Relaxed point defects in SiO2 (C2/c)

Each is one defect in a periodic cell, named by the atoms that it adds and removes. Nearby atoms may have rearranged, and its site needn't be the most stable one. Unless it was free, the lattice is the bulk crystal's, which may come from another functional.

Ge in place of one O atom (GeO47Si24, charge -1, atomic moments summing to 0.5 μB), loosely relaxed in r2SCAN:
72
Lattice="0 -9.7343 0 5.4785 -4.8672 -6.7682 8.3071 0 6.8049" pbc="T T T"
O 5.265 -8.609 -5.623
O 5.36 -13.492 -5.489
Si 6.877 -8.384 -5.512
O 6.986 -6.852 -4.95
O 7.794 -14.175 -4.552
Si 8.117 -10.888 -4.357
O 7.511 -9.394 -4.353
Si 8.136 -5.992 -4.248
O 4.595 -10.43 -3.898
O 4.503 -5.675 -3.94
O 7.889 -11.467 -2.877
O 8.05 -6.329 -2.68
Si 4.164 -6.19 -2.454
Si 4.29 -10.925 -2.399
O 4.897 -12.41 -2.313
O 2.556 -6.255 -2.304
O 2.691 -10.753 -2.179
O 4.713 -7.693 -2.236
O 9.519 -8.477 -2.095
O 9.522 -13.336 -1.979
Si 1.429 -9.89 -1.668
Si 8.217 -12.446 -1.64
Si 8.351 -7.483 -1.603
O 4.991 -5.274 -1.397
O 7.005 -3.712 -1.372
O 11.908 -12.494 -1.272
O 5.051 -10.056 -1.256
O 11.889 -7.598 -1.26
O 7.057 -8.365 -1.24
Si 5.464 -8.511 -1.063
Si 12.37 -6.072 -1.073
Si 5.367 -3.707 -1.117
Si 12.367 -10.969 -1.018
Ge 2.622 -3.611 -0.617
O 8.551 -11.478 -0.375
O 1.87 -9 -0.389
O 8.858 -6.711 -0.294
O 5.022 -8.002 0.409
O 11.955 -5.561 0.396
O 5.366 -3.247 0.442
O 11.9 -10.517 0.465
Si 8.273 -10.953 1.121
Si 1.478 -8.478 1.095
Si 8.336 -6.108 1.095
O 8.814 -4.572 1.143
O 6.732 -6.185 1.245
O 8.807 -9.445 1.33
O 1.874 -6.93 1.298
O 6.686 -10.925 1.419
Si 12.374 -9.541 1.672
Si 5.443 -7.062 1.663
Si 12.397 -4.681 1.676
Si 5.51 -2.267 1.69
O 4.15 -1.458 1.994
O 11.145 -8.6 2.131
O 4.229 -6.072 2.056
O 11.15 -3.748 2.11
O 9.046 -11.908 2.183
O 9.037 -6.989 2.259
Si 9.541 -3.707 2.306
Si 9.564 -8.502 2.415
O 5.835 -8.012 2.915
O 5.957 -3.18 2.946
O 9.083 -4.369 3.689
O 9.231 -8.95 3.926
Si 5.606 -8.521 4.429
Si 5.637 -3.67 4.439
O 6.128 -5.188 4.642
O 6.141 -0.307 4.565
Si 9.735 -5.147 4.997
O 8.496 -1.115 5.526
O 8.48 -6.025 5.585

Ge in place of one O atom (GeO47Si24, charge +1, atomic moments summing to 0.6 μB), loosely relaxed in r2SCAN:
72
Lattice="0 -9.7343 0 5.4785 -4.8672 -6.7682 8.3071 0 6.8049" pbc="T T T"
O 5.374 -13.487 -5.525
O 5.275 -8.689 -5.426
Si 6.816 -8.266 -5.369
O 6.967 -6.803 -4.75
O 7.715 -9.378 -4.605
O 7.774 -14.127 -4.44
Si 8.185 -10.918 -4.426
Si 8.159 -5.924 -4.096
O 4.533 -5.594 -3.904
O 4.179 -10.496 -3.821
O 7.808 -11.405 -2.938
O 8.113 -6.26 -2.525
Si 4.206 -6.135 -2.436
Si 4.193 -11.024 -2.322
O 2.592 -6.148 -2.25
O 9.501 -8.507 -2.18
O 4.719 -7.642 -2.235
O 4.817 -2.762 -2.226
O 9.574 -13.19 -2.061
O 2.592 -11.204 -1.788
Si 8.293 -12.297 -1.678
Si 8.376 -7.537 -1.558
Si 1.412 -10.019 -1.546
O 12.015 -12.491 -1.312
O 4.947 -10.042 -1.303
O 7.048 -8.42 -1.317
O 11.844 -7.622 -1.289
O 4.954 -5.202 -1.328
O 7.108 -3.575 -1.239
Si 12.381 -10.945 -1.052
Si 5.457 -8.519 -1.09
Si 5.519 -3.707 -1.087
Si 12.287 -6.097 -1.039
Ge 2.358 -3.374 -0.693
O 8.655 -11.289 -0.464
O 1.923 -9.123 -0.314
O 8.92 -6.932 -0.175
O 11.92 -10.51 0.431
O 5.053 -8.041 0.395
O 11.918 -5.59 0.443
O 5.053 -3.243 0.394
Si 8.233 -10.921 1.05
Si 1.5 -8.496 1.127
Si 8.372 -6.189 1.14
O 8.894 -4.663 1.085
O 6.631 -11.039 1.212
O 1.918 -6.94 1.232
O 6.759 -6.192 1.195
O 8.654 -9.421 1.441
Si 5.515 -7.119 1.646
Si 12.265 -9.559 1.683
Si 12.404 -4.656 1.669
Si 5.434 -2.286 1.655
O 11.076 -8.517 1.965
O 4.122 -1.431 2.046
O 9.018 -11.916 2.062
O 4.296 -6.157 2.09
O 11.17 -3.7 2.1
Si 9.556 -3.687 2.184
Si 9.54 -8.524 2.449
O 8.967 -7.009 2.424
O 5.962 -8.068 2.876
O 5.95 -3.202 2.877
O 9.076 -4.276 3.613
O 9.498 -9.129 3.953
Si 5.665 -8.496 4.402
Si 5.622 -3.69 4.378
O 6.145 -5.2 4.587
O 6.113 -0.304 4.598
Si 9.691 -5.117 4.838
O 8.511 -5.902 5.594
O 8.434 -1.179 5.603

Ge in place of one O atom (GeO47Si24, charge +3, atomic moments summing to 0.6 μB), loosely relaxed in r2SCAN:
72
Lattice="0 -9.7343 0 5.4785 -4.8672 -6.7682 8.3071 0 6.8049" pbc="T T T"
O 5.371 -13.464 -5.546
O 5.366 -8.62 -5.399
Si 6.924 -8.306 -5.412
O 7.258 -6.773 -5.154
Si 4.158 -4.673 -5.096
O 7.844 -9.314 -4.598
O 7.755 -14.112 -4.443
Si 8.216 -10.886 -4.348
Si 8.215 -5.896 -4.142
O 4.288 -10.484 -3.817
O 4.626 -5.556 -3.833
O 7.818 -11.329 -2.851
O 7.934 -6.388 -2.629
Si 4.247 -6.137 -2.382
Si 4.212 -10.976 -2.302
O 2.613 -6.249 -2.331
O 4.818 -7.623 -2.176
O 9.391 -13.348 -2.091
O 9.607 -8.417 -2.106
O 4.562 -2.792 -2.132
O 2.579 -10.956 -1.826
Si 8.215 -12.328 -1.635
Si 8.373 -7.545 -1.577
Si 1.454 -9.768 -1.54
O 5 -10.052 -1.268
O 12.077 -7.681 -1.311
Ge 1.41 -2.861 -1.283
O 11.711 -12.556 -1.169
O 7.124 -8.497 -1.233
O 4.818 -5.18 -1.206
O 6.938 -3.492 -1.202
Si 12.323 -11.078 -1.103
Si 5.525 -8.536 -1.033
Si 12.312 -6.118 -0.997
Si 5.353 -3.667 -0.993
O 8.725 -11.412 -0.385
O 1.929 -8.892 -0.318
O 8.897 -6.856 -0.19
O 12.191 -10.517 0.393
O 5.117 -8.059 0.45
O 12.025 -5.689 0.515
O 4.907 -3.143 0.473
Si 8.271 -10.935 1.084
Si 8.344 -6.086 1.079
O 8.858 -4.573 1.063
O 6.684 -11.047 1.237
Si 1.49 -8.405 1.181
O 1.859 -6.851 1.341
O 8.679 -9.386 1.429
O 6.797 -6.232 1.367
Si 12.397 -9.577 1.67
Si 5.516 -7.171 1.735
Si 5.458 -2.247 1.713
O 11.14 -8.574 1.914
O 11.194 -3.732 2.061
O 9.065 -11.876 2.186
O 4.31 -6.198 2.157
Si 9.6 -3.656 2.164
O 4.277 -1.286 2.249
Si 9.622 -8.538 2.391
O 9.145 -6.862 2.486
O 6.02 -3.219 2.882
O 5.939 -8.116 2.979
O 9.188 -4.436 3.58
O 9.453 -8.919 3.952
Si 9.428 -5.985 4.032
Si 5.703 -3.699 4.384
Si 5.505 -8.584 4.461
O 6.143 -5.233 4.591
O 6.067 -0.362 4.683
O 8.413 -6.351 5.192
O 8.531 -1.117 5.588

Sc in place of one Si atom (O48ScSi23, charge -1), loosely relaxed in r2SCAN:
72
Lattice="0 -9.7343 0 5.4785 -4.8672 -6.7682 8.3071 0 6.8049" pbc="T T T"
O 5.095 -13.468 -5.615
O 5.393 -8.621 -5.438
Si 4.152 -9.574 -5.059
O 7.897 -9.107 -4.509
O 7.898 -14.204 -4.364
Si 8.248 -10.696 -4.391
Si 8.189 -6.019 -4.311
O 4.53 -5.68 -3.872
O 4.619 -10.513 -3.835
O 7.854 -11.277 -2.918
O 7.785 -6.62 -2.858
Si 4.158 -11.013 -2.374
Si 4.201 -6.086 -2.354
O 2.545 -11.039 -2.324
O 9.535 -13.229 -2.106
O 4.626 -7.625 -2.125
O 2.626 -5.866 -2.077
O 4.666 -2.787 -2.131
O 9.492 -8.485 -2.047
Si 8.284 -12.29 -1.736
Si 8.237 -7.549 -1.633
Si 1.383 -4.959 -1.606
O 11.932 -12.496 -1.266
O 4.873 -10.074 -1.25
O 11.878 -7.644 -1.253
O 5.061 -5.215 -1.287
O 7.058 -3.506 -1.304
O 6.971 -8.453 -1.175
Si 5.478 -3.678 -1.057
Si 12.374 -10.975 -0.983
Si 5.354 -8.549 -1.012
Si 12.32 -6.113 -0.997
O 2.076 -9.031 -0.787
O 8.724 -11.409 -0.455
O 8.734 -6.587 -0.423
O 1.837 -3.976 -0.402
O 11.984 -10.503 0.508
O 4.953 -8.06 0.481
O 11.845 -5.732 0.496
O 5.106 -3.254 0.455
Si 8.329 -10.969 1.036
Sc 1.528 -8.353 0.953
Si 8.336 -6.131 1.07
Si 1.503 -3.508 1.117
O 8.82 -9.441 1.184
O 1.959 -6.469 1.182
O 6.745 -6.276 1.229
O 6.736 -11.089 1.273
O 1.851 -1.944 1.305
O 8.698 -4.589 1.35
Si 5.484 -7.144 1.712
Si 12.316 -4.743 1.705
Si 5.519 -2.327 1.715
O 9.076 -11.88 2.146
O 11.186 -8.67 2.168
O 9.13 -7.034 2.157
O 4.367 -6.103 2.216
O 11.055 -3.882 2.232
O 4.29 -1.429 2.193
Si 9.58 -8.575 2.325
Si 9.489 -3.678 2.437
O 5.98 -8.109 2.913
O 5.979 -3.276 2.943
O 9.106 -9.142 3.745
O 9.125 -4.07 3.96
Si 5.638 -8.532 4.433
Si 5.606 -3.702 4.456
O 6.099 -5.218 4.689
O 6.068 -0.331 4.671
Si 9.695 -10.01 4.992
O 8.492 -5.959 5.616
O 8.437 -1.126 5.574

Sc in place of one Si atom (O48ScSi23, charge +1), loosely relaxed in r2SCAN:
72
Lattice="0 -9.7343 0 5.4785 -4.8672 -6.7682 8.3071 0 6.8049" pbc="T T T"
O 5.304 -13.605 -6.343
O 5.369 -8.642 -5.487
Si 4.146 -9.595 -5.08
O 7.328 -4.699 -4.759
O 7.656 -9.622 -4.648
Si 8.067 -11.158 -4.443
Si 8.073 -6.122 -4.423
Sc 4.501 -3.898 -4.319
O 4.709 -10.718 -3.995
O 4.725 -5.587 -3.495
O 7.623 -11.664 -2.971
O 7.729 -6.539 -2.917
Si 4.328 -11.056 -2.448
O 2.731 -10.947 -2.4
O 4.718 -2.91 -2.209
O 9.404 -13.396 -2.107
Si 4.148 -6.159 -2.127
O 2.531 -6.081 -2.11
O 9.554 -8.243 -2.007
O 4.602 -7.695 -1.958
Si 8.156 -12.475 -1.656
Si 8.23 -7.408 -1.645
O 5.091 -10.175 -1.352
O 11.595 -12.233 -1.271
O 7.062 -8.443 -1.234
O 6.957 -3.705 -1.152
Si 12.265 -10.809 -1.041
Si 5.482 -8.638 -0.994
O 11.885 -7.372 -0.987
O 4.763 -5.225 -0.915
Si 5.372 -3.736 -0.873
O 2.172 -9.157 -0.665
O 8.585 -11.456 -0.477
O 1.826 -4.193 -0.471
O 8.586 -6.406 -0.442
O 11.891 -10.416 0.473
O 5.098 -8.285 0.528
O 5.027 -3.037 0.539
O 12.91 -5.191 0.598
Si 1.55 -8.671 0.707
Si 8.271 -10.893 1.013
Si 1.484 -3.77 1.038
Si 8.27 -6.062 1.097
O 6.663 -10.815 1.207
O 8.918 -9.42 1.181
O 1.781 -7.154 1.161
O 2.023 -2.279 1.253
O 6.687 -6.281 1.355
O 8.665 -4.528 1.352
Si 5.491 -7.288 1.736
Si 5.472 -2.023 1.745
O 9.179 -6.987 2.078
O 4.172 -6.45 2.136
O 4.188 -1.11 2.13
O 8.862 -11.819 2.199
O 11 -3.552 2.234
O 11.26 -8.67 2.278
Si 9.645 -8.508 2.307
Si 9.415 -3.586 2.438
O 5.962 -8.185 2.987
O 5.982 -2.805 3.075
O 9.238 -8.979 3.803
O 9.098 -4.134 3.928
Si 5.531 -8.468 4.505
Si 5.671 -3.364 4.564
O 6.206 -4.874 4.67
Si 9.848 -9.997 4.881
O 6.198 -0.132 4.924
Si 9.619 -5.108 5.103
O 8.648 -1.231 5.331
O 8.39 -6.047 5.576
Si 7.133 -1.066 5.804

Sc in place of one Si atom (O48ScSi23, atomic moments summing to 0.8 μB), loosely relaxed in r2SCAN:
72
Lattice="0 -9.7343 0 5.4785 -4.8672 -6.7682 8.3071 0 6.8049" pbc="T T T"
O 5.523 -13.146 -5.769
O 5.34 -8.678 -5.493
O 7.685 -14.262 -4.646
O 7.765 -9.396 -4.634
Si 8.298 -10.9 -4.406
Si 8.108 -6.063 -4.393
O 4.581 -10.547 -3.842
O 4.778 -5.732 -3.67
O 7.85 -11.41 -2.938
O 7.768 -6.535 -2.887
Si 4.183 -11.014 -2.35
O 2.582 -10.903 -2.168
Si 4.198 -6.145 -2.236
O 2.596 -5.913 -2.166
O 9.499 -13.284 -2.089
O 9.51 -8.417 -2.113
O 4.642 -2.815 -2.149
O 4.546 -7.692 -1.972
Si 8.255 -12.342 -1.673
Si 1.402 -9.91 -1.697
Si 8.26 -7.486 -1.673
O 11.991 -7.699 -1.383
O 7.012 -3.547 -1.254
O 11.862 -12.544 -1.191
O 4.972 -10.123 -1.235
O 7.018 -8.432 -1.239
Si 12.317 -6.15 -1.101
O 4.96 -5.224 -1.132
Si 12.324 -11.008 -0.999
Si 5.429 -8.597 -0.963
Si 5.419 -3.679 -1.019
O 2.029 -9 -0.512
O 1.807 -4.095 -0.456
O 8.662 -11.405 -0.412
O 8.747 -6.545 -0.45
O 11.716 -5.754 0.331
O 5.001 -3.174 0.448
O 11.927 -10.525 0.487
O 5.107 -8.12 0.549
Si 1.632 -8.423 0.945
Si 8.215 -10.897 1.057
Si 8.41 -6.071 1.055
Si 1.45 -3.649 1.053
O 6.611 -10.967 1.207
O 2.232 -6.946 1.166
O 8.758 -9.397 1.289
O 6.817 -6.209 1.263
O 8.835 -4.535 1.302
O 1.853 -2.107 1.281
Si 12.41 -9.617 1.733
Si 5.588 -7.124 1.734
Sc 12.41 -4.541 1.722
Si 5.45 -2.248 1.688
O 11.174 -8.683 2.172
O 9.184 -6.978 2.153
O 4.423 -6.113 2.21
O 4.222 -1.337 2.17
O 8.795 -11.819 2.251
Si 9.584 -8.522 2.381
O 10.991 -3.401 2.417
Si 9.403 -3.557 2.476
O 5.942 -3.244 2.867
O 6.033 -8.05 2.978
O 9.212 -8.971 3.886
O 9.021 -4.136 3.935
Si 5.613 -8.548 4.448
Si 5.617 -3.726 4.376
O 6.062 -5.256 4.646
O 6.075 -0.357 4.569
Si 9.634 -5.044 5.13
O 8.447 -6.034 5.589
O 8.439 -1.035 5.617

Sc in place of one Si atom (O48ScSi23, charge +2, atomic moments summing to 0.9 μB), loosely relaxed in r2SCAN:
72
Lattice="0 -9.7343 0 5.4785 -4.8672 -6.7682 8.3071 0 6.8049" pbc="T T T"
O 5.308 -13.577 -6.353
O 5.376 -8.687 -5.463
Si 4.137 -9.627 -5.086
O 7.287 -4.7 -4.759
O 7.684 -9.62 -4.628
Si 8.08 -11.162 -4.438
Si 8.067 -6.113 -4.421
Sc 4.569 -3.76 -4.335
O 4.676 -10.806 -4.024
O 4.512 -5.524 -3.516
O 7.61 -11.681 -2.978
O 7.692 -6.515 -2.915
Si 4.316 -11.06 -2.447
O 2.722 -10.96 -2.396
O 4.72 -2.912 -2.204
O 9.396 -13.414 -2.122
Si 4.123 -6.155 -2.082
O 2.506 -6.117 -2.07
O 9.557 -8.21 -2.046
O 4.649 -7.662 -1.982
Si 8.159 -12.484 -1.667
Si 8.234 -7.392 -1.66
O 5.093 -10.157 -1.388
O 11.571 -12.229 -1.295
O 7.079 -8.445 -1.248
Si 12.233 -10.807 -1.054
O 6.96 -3.703 -1.14
Si 5.504 -8.635 -1.006
O 11.888 -7.373 -0.965
O 4.773 -5.208 -0.926
Si 5.381 -3.712 -0.855
O 2.182 -9.148 -0.673
O 8.594 -11.456 -0.494
O 8.594 -6.406 -0.447
O 1.834 -4.206 -0.447
O 11.863 -10.434 0.467
O 5.1 -8.291 0.509
O 5.024 -3.017 0.549
O 12.918 -5.16 0.619
Si 1.56 -8.662 0.697
Si 8.286 -10.88 0.984
Si 8.272 -6.086 1.093
Si 1.492 -3.778 1.067
O 6.685 -10.818 1.219
O 8.943 -9.42 1.17
O 1.789 -7.146 1.156
O 2.015 -2.279 1.262
O 6.692 -6.303 1.354
O 8.655 -4.543 1.355
Si 5.497 -7.31 1.737
Si 5.474 -2.009 1.762
O 9.199 -6.991 2.076
O 4.181 -6.472 2.139
O 4.186 -1.099 2.146
O 8.915 -11.821 2.167
O 11.007 -3.597 2.234
O 11.273 -8.695 2.302
Si 9.658 -8.514 2.312
Si 9.401 -3.603 2.421
O 5.967 -8.223 2.974
O 6.018 -2.781 3.083
O 9.232 -8.992 3.8
O 9.165 -4.143 3.926
Si 5.524 -8.486 4.495
Si 5.678 -3.342 4.568
O 6.206 -4.856 4.663
Si 9.841 -10 4.887
O 6.191 -0.136 4.948
Si 9.601 -5.113 5.144
O 8.646 -1.229 5.354
O 8.366 -6.039 5.581
Si 7.13 -1.062 5.83

Sc in place of one Si atom (O48ScSi23, charge +3), loosely relaxed in r2SCAN:
72
Lattice="0 -9.7343 0 5.4785 -4.8672 -6.7682 8.3071 0 6.8049" pbc="T T T"
O 4.986 -13.442 -5.586
O 5.405 -8.746 -5.372
O 7.158 -11.468 -5.205
O 7.938 -9.196 -4.487
Si 8.236 -10.776 -4.236
O 4.429 -10.679 -3.924
O 4.517 -5.689 -3.835
O 7.907 -6.188 -3.117
O 7.987 -11.207 -2.702
Si 4.267 -11.11 -2.39
Si 4.162 -6.136 -2.321
O 9.515 -8.17 -2.201
O 4.768 -2.883 -2.185
O 9.528 -13.273 -2.09
O 4.476 -7.702 -2.114
O 2.672 -11.119 -2.033
O 2.562 -6.002 -2.043
Si 8.251 -7.223 -1.862
Si 8.37 -12.291 -1.551
Si 1.511 -10.152 -1.565
O 6.985 -8.193 -1.582
Si 1.338 -5.047 -1.606
O 5.105 -10.12 -1.413
O 11.898 -12.44 -1.288
O 5.079 -5.286 -1.287
Si 5.469 -8.566 -1.169
O 11.945 -7.631 -1.242
O 7.115 -3.509 -1.211
Si 12.23 -10.886 -1.037
Si 5.528 -3.747 -1.048
Si 12.325 -6.104 -0.934
O 8.609 -6.462 -0.469
O 1.849 -4.183 -0.361
O 8.905 -11.448 -0.27
O 2.261 -9.279 -0.202
Sc 0.901 -7.69 0.25
O 11.861 -10.399 0.444
O 5.208 -8.187 0.384
O 5.099 -3.288 0.439
O 11.795 -5.703 0.54
O 6.77 -11.051 1.139
Si 8.323 -6.129 1.095
Si 1.497 -3.681 1.13
O 1.835 -2.11 1.148
Si 8.376 -10.97 1.19
O 2.168 -9.384 1.283
O 6.728 -6.264 1.297
O 8.689 -4.583 1.363
O 8.81 -9.477 1.597
Si 5.54 -2.243 1.593
Si 12.381 -9.589 1.748
Si 5.514 -7.251 1.666
Si 12.227 -4.758 1.788
O 4.292 -1.241 1.853
O 4.238 -6.341 2.051
Si 2.711 -1.141 2.053
O 9.109 -7.017 2.224
O 11.218 -8.595 2.251
O 11.002 -3.911 2.385
O 9.003 -2.176 2.352
Si 9.414 -3.718 2.517
Si 9.644 -8.505 2.581
O 5.965 -8.172 2.911
O 5.99 -3.08 2.9
O 9.002 -4.189 4.012
O 9.498 -8.922 4.203
Si 5.63 -8.546 4.442
Si 5.622 -3.559 4.392
O 6.055 -5.117 4.594
O 6.135 -0.314 4.715
O 8.44 -6.072 5.724
O 8.466 -1.064 5.757

Cu in place of one Si atom (CuO48Si23, charge -3), loosely relaxed in r2SCAN:
72
Lattice="0 -9.7343 0 5.4785 -4.8672 -6.7682 8.3071 0 6.8049" pbc="T T T"
O 5.452 -12.769 -5.53
O 5.363 -8.742 -5.514
Si 4.106 -9.645 -5.07
O 7.789 -9.448 -4.699
O 7.619 -14.266 -4.635
Si 8.038 -6.053 -4.411
O 4.569 -10.487 -3.781
O 4.986 -5.699 -3.781
O 7.878 -11.411 -2.975
O 7.817 -6.558 -2.89
Si 4.302 -6.055 -2.444
Si 4.129 -10.984 -2.317
O 2.667 -5.874 -2.263
O 9.517 -13.248 -2.055
O 2.538 -10.869 -2.1
O 9.49 -8.484 -2.096
O 4.622 -2.747 -2.055
O 4.541 -7.632 -2.003
Si 8.247 -12.328 -1.692
Si 8.258 -7.522 -1.675
O 11.918 -12.49 -1.266
O 6.996 -8.453 -1.286
O 11.914 -7.681 -1.311
O 7.008 -3.54 -1.289
O 4.907 -10.061 -1.203
O 4.944 -5.214 -1.145
Si 12.396 -10.983 -1.015
Si 5.39 -8.531 -1
Si 5.411 -3.692 -1.025
Si 12.225 -6.126 -0.86
O 1.837 -4.089 -0.509
O 8.598 -11.367 -0.437
O 1.812 -9.016 -0.442
O 8.725 -6.602 -0.435
O 11.939 -10.495 0.451
O 5.167 -8.06 0.532
O 11.556 -5.948 0.542
O 5.065 -3.207 0.479
Si 1.434 -8.384 1.023
Si 1.46 -3.687 1.004
Si 8.212 -10.933 1.078
O 2.382 -7.039 1.13
Si 8.493 -6.072 1.078
O 6.601 -10.949 1.242
O 8.747 -9.423 1.299
O 6.886 -6.201 1.331
O 8.931 -4.55 1.269
Cu 12.563 -4.513 1.295
O 1.868 -2.157 1.264
Si 5.427 -2.226 1.702
Si 5.637 -7.114 1.752
O 4.171 -1.318 2.111
O 8.814 -11.884 2.2
O 11.153 -8.748 2.182
O 9.174 -7.027 2.192
O 4.482 -6.09 2.238
Si 2.864 -6.08 2.306
Si 9.577 -8.564 2.408
Si 9.629 -3.566 2.423
O 11.155 -3.362 2.41
O 5.894 -3.189 2.911
O 6.002 -8.114 2.968
O 9.162 -9.022 3.897
O 9.048 -4.149 3.855
Si 5.624 -3.698 4.421
Si 5.633 -8.565 4.481
O 6.117 -5.224 4.632
O 6.045 -0.359 4.688
Si 9.708 -5.028 5.031
Si 9.592 -9.95 5.17
O 8.511 -6.003 5.55
O 8.366 -1.158 5.59

Cu in place of one Si atom (CuO48Si23, charge -1, atomic moments summing to 1.8 μB), relaxed in r2SCAN:
72
Lattice="0 -9.7343 0 5.4785 -4.8672 -6.7682 8.3071 0 6.8049" pbc="T T T"
O 5.186 -13.539 -5.744
O 5.376 -8.631 -5.452
Si 4.138 -9.587 -5.072
O 7.866 -9.18 -4.55
O 7.803 -14.147 -4.399
Si 8.227 -10.764 -4.384
Si 8.15 -5.972 -4.366
O 4.601 -10.535 -3.853
O 4.58 -5.653 -3.868
O 7.853 -11.263 -2.885
O 7.814 -6.548 -2.88
Si 4.161 -11.004 -2.376
Si 4.217 -6.072 -2.359
O 2.551 -10.993 -2.286
O 9.521 -13.222 -2.094
O 9.463 -8.475 -2.074
O 4.607 -7.619 -2.126
O 2.64 -5.87 -2.091
O 4.654 -2.783 -2.132
Si 8.282 -12.273 -1.706
Si 8.235 -7.508 -1.663
Si 1.395 -4.959 -1.635
O 11.931 -12.495 -1.269
O 4.895 -10.063 -1.269
O 11.846 -7.666 -1.257
O 5.07 -5.205 -1.284
O 7.051 -3.48 -1.27
O 6.969 -8.419 -1.233
Si 5.469 -3.662 -1.051
Si 12.367 -10.968 -1.011
Si 5.365 -8.536 -1.027
Si 12.298 -6.141 -0.996
O 2.039 -9.154 -0.569
O 8.731 -11.379 -0.435
O 8.727 -6.589 -0.418
O 1.836 -3.998 -0.41
O 11.978 -10.5 0.482
O 5.004 -8.063 0.474
O 11.861 -5.782 0.514
O 5.071 -3.231 0.452
Cu 1.501 -8.374 0.975
Si 8.332 -10.961 1.063
Si 8.354 -6.128 1.082
Si 1.487 -3.534 1.105
O 1.919 -6.626 1.248
O 6.739 -11.093 1.282
O 8.787 -9.43 1.28
O 6.763 -6.258 1.275
O 8.764 -4.589 1.329
O 1.825 -1.969 1.301
Si 5.497 -7.149 1.716
Si 12.39 -4.758 1.672
Si 5.485 -2.291 1.701
O 9.12 -11.875 2.141
O 4.258 -1.354 2.125
O 11.182 -8.682 2.176
O 9.146 -7.021 2.18
O 4.348 -6.133 2.2
O 11.144 -3.841 2.166
Si 9.587 -8.56 2.39
Si 9.569 -3.668 2.397
O 5.97 -8.122 2.922
O 5.928 -3.242 2.934
O 9.175 -9.06 3.861
O 9.204 -4.055 3.92
Si 5.625 -8.533 4.443
Si 5.575 -3.707 4.437
O 6.07 -5.225 4.658
O 6.04 -0.335 4.697
Si 9.681 -10.018 5.083
O 8.411 -1.177 5.539
O 8.477 -5.929 5.564

Cu in place of one Si atom (CuO48Si23, charge +1, atomic moments summing to 3.6 μB), relaxed in r2SCAN:
72
Lattice="0 -9.7343 0 5.4785 -4.8672 -6.7682 8.3071 0 6.8049" pbc="T T T"
O 5.398 -13.333 -5.781
O 5.341 -8.661 -5.516
Si 4.109 -9.6 -5.075
Cu 4.109 -4.648 -5.077
O 7.666 -14.288 -4.619
O 7.737 -9.394 -4.622
Si 8.231 -10.905 -4.386
Si 8.14 -6.089 -4.393
O 4.57 -10.543 -3.842
O 4.778 -5.684 -3.765
O 7.808 -11.398 -2.913
O 7.765 -6.547 -2.894
Si 4.19 -10.989 -2.338
Si 4.216 -6.108 -2.274
O 2.619 -5.913 -2.201
O 9.498 -13.27 -2.12
O 2.584 -10.88 -2.141
O 9.498 -8.421 -2.124
O 4.613 -7.649 -2.068
O 4.649 -2.783 -2.113
Si 8.262 -12.336 -1.674
Si 8.261 -7.486 -1.673
Si 1.363 -5.041 -1.675
O 11.912 -7.652 -1.276
O 11.882 -12.519 -1.233
O 4.961 -10.077 -1.237
O 7.026 -8.423 -1.221
O 4.986 -5.202 -1.184
O 7.031 -3.543 -1.228
Si 12.307 -6.109 -1.072
Si 12.335 -10.988 -1.007
Si 5.435 -8.557 -0.994
Si 5.439 -3.658 -1.001
O 1.908 -8.971 -0.489
O 8.756 -6.545 -0.452
O 1.842 -4.106 -0.454
O 8.709 -11.393 -0.437
O 11.735 -5.676 0.413
O 11.954 -10.544 0.498
O 5.058 -8.07 0.498
O 5.039 -3.192 0.485
Si 8.292 -10.902 1.038
Si 1.577 -8.474 1.005
Si 8.385 -6.088 1.047
Si 1.455 -3.645 1.048
O 2.03 -6.958 1.245
O 6.701 -11.015 1.254
O 8.79 -9.392 1.272
O 6.789 -6.187 1.254
O 8.861 -4.553 1.272
O 1.886 -2.108 1.263
Si 5.555 -7.116 1.71
Si 5.494 -2.25 1.714
O 9.021 -11.822 2.172
O 11.185 -8.658 2.17
O 9.159 -6.974 2.16
O 4.345 -6.152 2.174
O 4.257 -1.325 2.171
Si 9.591 -8.511 2.372
Si 9.469 -3.604 2.415
O 11.128 -3.599 2.438
O 6.014 -8.059 2.937
O 5.99 -3.204 2.926
O 9.205 -8.978 3.873
O 9.137 -4.098 3.91
Si 5.611 -8.524 4.423
Si 5.61 -3.691 4.417
O 6.058 -0.336 4.604
O 6.081 -5.213 4.661
Si 9.682 -9.912 5.096
O 8.46 -6.007 5.562
O 8.424 -1.048 5.622
